Relaxed structures from a DFT study of Ti(NH3)Br4 adsorbed on N/Ti-terminated TiN(100)

They can include metastable forms and reference structures, such as a clean host or a free molecule. Learned potentials proposed many of the starting structures, and made any amorphous part.

A slab (Br4H3N49Ti49, net moment 0.3 μB), relaxed in rev-vdW-DF2 with the first 48 atoms held:
105
Lattice="10.7848 0 0 -4.148 9.9552 0 0 0 25" pbc="T T F"
N 0.01 0 6
Ti 2.084 0.415 6
N 4.158 0.83 6
Ti 6.232 1.244 6
N 8.306 1.659 6
Ti -0.405 2.074 6
N 1.669 2.489 6
Ti 3.743 2.904 6
N 5.817 3.318 6
Ti 7.891 3.733 6
N -0.82 4.148 6
Ti 1.254 4.563 6
N 3.328 4.978 6
Ti 5.402 5.392 6
N 7.476 5.807 6
Ti -1.234 6.222 6
N 0.84 6.637 6
Ti 2.914 7.052 6
N 4.988 7.466 6
Ti 7.062 7.881 6
N -1.649 8.296 6
Ti 0.425 8.711 6
N 2.499 9.126 6
Ti 4.573 9.54 6
Ti 0.01 0 8.115
N 2.084 0.415 8.115
Ti 4.158 0.83 8.115
N 6.232 1.244 8.115
Ti 8.306 1.659 8.115
N -0.405 2.074 8.115
Ti 1.669 2.489 8.115
N 3.743 2.904 8.115
Ti 5.817 3.318 8.115
N 7.891 3.733 8.115
Ti -0.82 4.148 8.115
N 1.254 4.563 8.115
Ti 3.328 4.978 8.115
N 5.402 5.392 8.115
Ti 7.476 5.807 8.115
N -1.234 6.222 8.115
Ti 0.84 6.637 8.115
N 2.914 7.052 8.115
Ti 4.988 7.466 8.115
N 7.062 7.881 8.115
Ti -1.649 8.296 8.115
N 0.425 8.711 8.115
Ti 2.499 9.126 8.115
N 4.573 9.54 8.115
N 0.009 0.003 10.24
Ti 2.081 0.436 10.214
N 4.157 0.832 10.238
Ti 6.226 1.249 10.211
N 8.309 1.659 10.24
Ti -0.386 2.101 10.224
Ti 3.708 2.927 10.223
N 5.815 3.318 10.238
Ti 7.912 3.739 10.214
Ti 5.381 5.386 10.214
N 7.479 5.807 10.238
Ti -1.199 6.198 10.222
Ti 2.895 7.024 10.224
N 4.985 7.467 10.24
Ti 7.068 7.877 10.211
N -1.648 8.294 10.238
Ti 0.427 8.689 10.214
N 2.5 9.123 10.24
Ti 4.573 9.54 10.216
N 1.666 2.501 10.27
N -0.807 4.15 10.27
N 3.315 4.976 10.27
N 0.843 6.624 10.27
Ti 1.254 4.563 10.436
Ti 4.172 0.827 12.222
Ti 8.3 1.643 12.228
Ti 5.825 3.307 12.222
Ti 7.469 5.819 12.222
Ti 4.994 7.482 12.228
Ti -1.663 8.298 12.222
Ti 2.511 9.138 12.228
Ti 6.635 9.943 12.228
N 2.09 0.381 12.314
N -0.422 2.048 12.338
N 3.765 2.889 12.334
N 7.858 3.726 12.314
N 5.436 5.4 12.314
N -1.256 6.237 12.334
N 2.931 7.078 12.337
N 0.419 8.745 12.314
N 6.232 1.244 12.377
Ti 1.678 2.433 12.377
Ti -0.875 4.135 12.377
Ti 3.383 4.991 12.377
Ti 0.831 6.693 12.376
N 7.062 7.881 12.377
N 4.573 9.54 12.381
N 1.254 4.563 12.529
Ti 1.256 4.56 14.596
Br 1.753 2.058 14.997
Br -1.25 4.069 14.998
Br 3.757 5.071 14.997
Br 0.753 7.064 14.998
N 1.278 4.517 16.906
H 0.509 3.946 17.265
H 2.156 4.122 17.251
H 1.18 5.46 17.293

A slab (Br4H3N49Ti49, net moment 0.3 μB), relaxed in rev-vdW-DF2 with the first 48 atoms held:
105
Lattice="10.7848 0 0 -4.148 9.9552 0 0 0 25" pbc="T T F"
N 0.01 0 6
Ti 2.084 0.415 6
N 4.158 0.83 6
Ti 6.232 1.244 6
N 8.306 1.659 6
Ti -0.405 2.074 6
N 1.669 2.489 6
Ti 3.743 2.904 6
N 5.817 3.318 6
Ti 7.891 3.733 6
N -0.82 4.148 6
Ti 1.254 4.563 6
N 3.328 4.978 6
Ti 5.402 5.392 6
N 7.476 5.807 6
Ti -1.234 6.222 6
N 0.84 6.637 6
Ti 2.914 7.052 6
N 4.988 7.466 6
Ti 7.062 7.881 6
N -1.649 8.296 6
Ti 0.425 8.711 6
N 2.499 9.126 6
Ti 4.573 9.54 6
Ti 0.01 0 8.115
N 2.084 0.415 8.115
Ti 4.158 0.83 8.115
N 6.232 1.244 8.115
Ti 8.306 1.659 8.115
N -0.405 2.074 8.115
Ti 1.669 2.489 8.115
N 3.743 2.904 8.115
Ti 5.817 3.318 8.115
N 7.891 3.733 8.115
Ti -0.82 4.148 8.115
N 1.254 4.563 8.115
Ti 3.328 4.978 8.115
N 5.402 5.392 8.115
Ti 7.476 5.807 8.115
N -1.234 6.222 8.115
Ti 0.84 6.637 8.115
N 2.914 7.052 8.115
Ti 4.988 7.466 8.115
N 7.062 7.881 8.115
Ti -1.649 8.296 8.115
N 0.425 8.711 8.115
Ti 2.499 9.126 8.115
N 4.573 9.54 8.115
N 0.015 0 10.241
Ti 2.105 0.444 10.221
Ti 6.198 1.264 10.224
N 8.306 1.66 10.237
Ti -0.377 2.084 10.219
Ti 7.876 3.73 10.225
N -0.816 4.147 10.242
Ti 1.287 4.538 10.222
Ti 5.386 5.37 10.227
N 7.474 5.806 10.237
Ti -1.228 6.215 10.21
N 0.841 6.635 10.239
Ti 2.917 7.032 10.212
N 4.989 7.464 10.239
Ti 7.061 7.88 10.215
N -1.65 8.299 10.239
Ti 0.424 8.736 10.211
N 2.498 9.128 10.237
Ti 4.566 9.541 10.21
N 4.155 0.842 10.262
N 1.68 2.49 10.268
N 5.804 3.317 10.264
N 3.331 4.967 10.263
Ti 3.733 2.901 10.418
Ti 8.321 1.638 12.214
Ti -0.817 4.16 12.229
Ti 7.486 5.834 12.22
Ti 0.827 6.643 12.222
Ti 4.997 7.476 12.23
Ti -1.656 8.286 12.227
Ti 2.509 9.125 12.223
Ti -4.138 9.939 12.229
N 2.071 0.388 12.337
N 6.26 1.238 12.342
N -0.437 2.064 12.32
Ti 5.846 3.327 12.327
N 1.233 4.579 12.336
N 5.427 5.414 12.346
N 2.906 7.088 12.306
N 0.431 8.676 12.306
Ti 4.164 0.775 12.372
Ti 1.628 2.476 12.385
N 7.905 3.737 12.378
Ti 3.313 5.032 12.371
N -1.233 6.224 12.376
N 7.064 7.881 12.379
N 4.575 9.541 12.375
N 3.744 2.905 12.548
H 7.046 3.556 14.319
Ti 3.748 2.905 14.647
N 6.141 3.394 14.798
Br 4.34 0.424 14.943
Br 3.335 5.423 14.944
Br 1.298 2.413 14.989
H 6.277 2.602 15.439
H 5.967 4.211 15.397
Br 4.151 2.986 17.173
